Relaxed point defects in Y2SiO5 (C2/c)

Each is one defect in a periodic cell, named by the atoms that it adds and removes. Nearby atoms may have rearranged, and its site needn't be the most stable one. Unless it was free, the lattice is the bulk crystal's, which may come from another functional.

O in place of one Y atom (O61Si12Y23, charge -1), loosely relaxed in r2SCAN:
96
Lattice="0 -11.1063 0 11.1615 0 -0.3573 4.5636 -5.5531 10.859" pbc="T T T"
O 6.06 -8.965 0.245
Si 7.351 -9.989 0.365
Y 10.779 -9.53 0.398
Y 5.289 -3.904 0.43
O 0.578 -3.442 0.422
Si 1.843 -4.473 0.473
O 7.574 -3.272 0.466
Y 3.898 -9.464 0.605
Y 9.718 -4.093 0.587
O 9.025 -6.179 0.693
O 1.748 -8.763 0.776
O 3.317 -0.541 0.872
O 11.18 -11.654 1.03
O 8.655 -9.197 1.005
O 3.135 -3.777 1.148
O 5.637 -6.05 1.218
O 1.402 -5.857 1.227
O 6.93 -11.132 1.433
O 9.636 -2.405 2.064
O 3.986 -7.867 2.226
O 10.888 -8.434 2.406
Y 7.431 -1.833 2.445
Si 10.935 -1.458 2.386
Y 8.795 -7.549 2.462
O 5.41 -2.849 2.495
Si 5.312 -6.96 2.556
Y 3.309 -1.973 2.587
Y 1.786 -7.544 2.705
O 12.254 -2.377 2.697
O 6.601 -7.903 2.921
O 10.625 -11.672 3.73
O 5.02 -6.077 3.927
O 9.128 -5.872 3.889
O 7.593 -3.665 3.968
O 3.546 -11.448 4.103
O 12.794 -6.147 4.089
O 1.95 -9.281 4.212
O 7.258 -11.716 4.308
Y 10.912 -9.553 4.407
O 8.834 -8.772 4.379
Y 12.391 -3.925 4.379
Y 6.74 -9.509 4.503
Y 5.427 -3.962 4.514
O 3.332 -3.218 4.511
Si 8.847 -4.449 4.636
O 10.178 -3.52 4.667
Si 3.24 -10.029 4.856
O 4.543 -9.059 4.884
O 11.122 -7.592 5.579
Si 12.442 -6.646 5.635
O 5.574 -13.167 5.781
Si 6.886 -12.208 5.837
O 12.439 -13.45 5.935
Y 10.343 -12.725 5.919
Y 8.934 -7.177 5.953
Y 3.365 -12.755 6.118
O 6.809 -7.897 6.118
Y 4.736 -7.114 6.094
O 8.485 -4.952 6.173
O 13.727 -7.417 6.263
O 2.902 -10.537 6.398
O 12.181 -5.207 6.354
O 8.157 -12.977 6.484
O 10.461 -10.61 6.477
O 6.575 -10.781 6.576
O 5.124 -4.996 6.72
O 9.048 -8.709 7.578
O 3.489 -14.306 7.748
Y 13.804 -9.152 7.794
O 10.392 -13.824 7.913
Si 10.335 -9.697 7.863
Y 12.46 -14.778 7.954
Y 8.319 -14.697 7.97
Y 6.866 -9.111 8.047
Si 4.816 -15.201 8.068
O 11.747 -8.998 8.086
O 4.75 -8.186 8.163
O 6.115 -14.263 8.401
O 9.986 -10.576 9.225
O 12.618 -12.847 9.29
O 14.332 -10.748 9.337
O 4.541 -4.993 9.427
O 6.993 -7.34 9.521
O 8.566 -5.189 9.465
O 12.396 -15.964 9.74
O 6.729 -10.534 9.8
O 8.334 -13.426 9.88
Y 10.431 -12.665 9.887
O 13.868 -8.005 9.905
O 15.194 -13.195 10.008
Si 13.917 -12.192 9.987
Y 6.235 -12.749 10.054
Y 4.902 -7.055 10.096
Si 8.298 -6.619 10.205
O 9.514 -7.636 10.296
O 12.574 -7.635 10.498
